Relaxed surfaces of ZnTi9Sc8N18 (R3m)

Miller indices refer to the conventional cell with roughly a = 3.1 Å, c = 135.2 Å. A slab's termination, or an adsorbate's site, needn't be the most stable one. Unless it was free, the lattice is the bulk crystal's, which may come from another functional.

A (0001) slab (18 N, 8 Sc, 9 Ti and 1 Zn atoms), relaxed in r2SCAN with the first 28 atoms held:
36
Lattice="3.0676 0 0 -1.5338 2.6566 0 0 0 59.4403" pbc="T T F"
Sc 0 0 12.91
N 1.534 0.886 14.233
Ti 0 1.771 15.429
N 0 0 16.626
Sc 1.534 0.886 17.957
N 0 1.771 19.288
Ti 0 0 20.483
N 1.534 0.886 21.677
Sc 0 1.771 23.007
N 0 0 24.342
Ti 1.534 0.886 25.535
N 0 1.771 26.729
Sc 0 0 28.062
N 1.534 0.886 29.393
Ti 0 1.771 30.589
N 0 0 31.78
Sc 1.534 0.886 33.112
N 0 1.771 34.446
Ti 0 0 35.637
N 1.534 0.886 36.832
Sc 0 1.771 38.163
N 0 0 39.496
Ti 1.534 0.886 40.691
N 0 1.771 41.882
Sc 0 0 43.214
N 1.534 0.886 44.548
Ti 0 1.771 45.741
N 0 0 46.93
Zn 0 0 7.389
N 0 0 9.399
Ti 1.534 0.886 10.294
N 0 1.771 11.631
Sc 1.534 0.886 48.439
N 0 1.771 49.533
Ti 0 0 51.06
N 1.534 0.886 51.767
